Relaxed surfaces of Al (Fm-3m)

Miller indices refer to the conventional cell with roughly a = 4.0 Å. A slab's termination, or an adsorbate's site, needn't be the most stable one. Unless it was free, the lattice is the bulk crystal's, which may come from another functional.

A (111) slab (Al4), relaxed in r2SCAN:
4
Lattice="2.8233 0 0 -1.4117 2.4451 0 0 0 20.8357" pbc="T T F"
Al 0 0 6.947
Al 0 1.63 9.278
Al 1.412 0.815 11.558
Al 0 0 13.888

A (111) slab with Cl added as an adsorbate (Al16Cl), relaxed in r2SCAN with the first 8 atoms held:
17
Lattice="5.6466 0 0 -2.8233 4.8901 0 0 0 20.8357" pbc="T T F"
Al 0 0 5.697
Al 2.823 0 5.697
Al -1.412 2.445 5.697
Al 1.412 2.445 5.697
Al 0 1.63 8.028
Al 2.823 1.63 8.028
Al -1.412 4.075 8.028
Al 1.412 4.075 8.028
Al 1.395 0.805 10.349
Al 4.252 0.805 10.349
Al 0 3.26 10.312
Al 2.823 3.28 10.349
Al -1.403 2.45 12.62
Al 1.403 2.45 12.62
Al 0 4.88 12.62
Al 0 0 13.112
Cl 0 0 15.269

A (111) slab with Cl added as an adsorbate (Al16Cl), relaxed in r2SCAN with the first 8 atoms held:
17
Lattice="5.6466 0 0 -2.8233 4.8901 0 0 0 20.8357" pbc="T T F"
Al 0 0 5.697
Al 2.823 0 5.697
Al -1.412 2.445 5.697
Al 1.412 2.445 5.697
Al 0 1.63 8.028
Al 2.823 1.63 8.028
Al -1.412 4.075 8.028
Al 1.412 4.075 8.028
Al 1.379 0.795 10.329
Al 4.232 0.813 10.332
Al -0.033 3.242 10.329
Al 2.827 3.262 10.429
Al 2.871 0.028 12.585
Al 1.326 2.395 12.617
Al 4.22 2.422 12.862
Al 2.796 4.888 12.862
Cl -2.076 3.692 14.862

A (111) slab with Cl added as an adsorbate (Al16Cl), relaxed in r2SCAN with the first 8 atoms held:
17
Lattice="5.6466 0 0 -2.8233 4.8901 0 0 0 20.8357" pbc="T T F"
Al 0 0 5.697
Al 2.823 0 5.697
Al -1.412 2.445 5.697
Al 1.412 2.445 5.697
Al 0 1.63 8.028
Al 2.823 1.63 8.028
Al -1.412 4.075 8.028
Al 1.412 4.075 8.028
Al 2.823 3.26 10.321
Al 1.399 0.823 10.362
Al 4.248 0.823 10.362
Al 0 3.245 10.362
Al 2.823 0 12.629
Al 1.454 2.47 12.717
Al 4.192 2.47 12.717
Al 2.823 4.841 12.717
Cl 0 1.63 14.711

A (111) slab (Al16), relaxed in r2SCAN with the first 8 atoms held:
16
Lattice="5.6466 0 0 -2.8233 4.8901 0 0 0 20.8357" pbc="T T F"
Al 0 0 5.697
Al 2.823 0 5.697
Al -1.412 2.445 5.697
Al 1.412 2.445 5.697
Al 0 1.63 8.028
Al 2.823 1.63 8.028
Al -1.412 4.075 8.028
Al 1.412 4.075 8.028
Al 1.412 0.815 10.343
Al 4.235 0.815 10.343
Al 0 3.26 10.345
Al 2.823 3.26 10.343
Al 0 0 12.695
Al 2.823 0 12.7
Al -1.412 2.445 12.7
Al 1.412 2.445 12.7
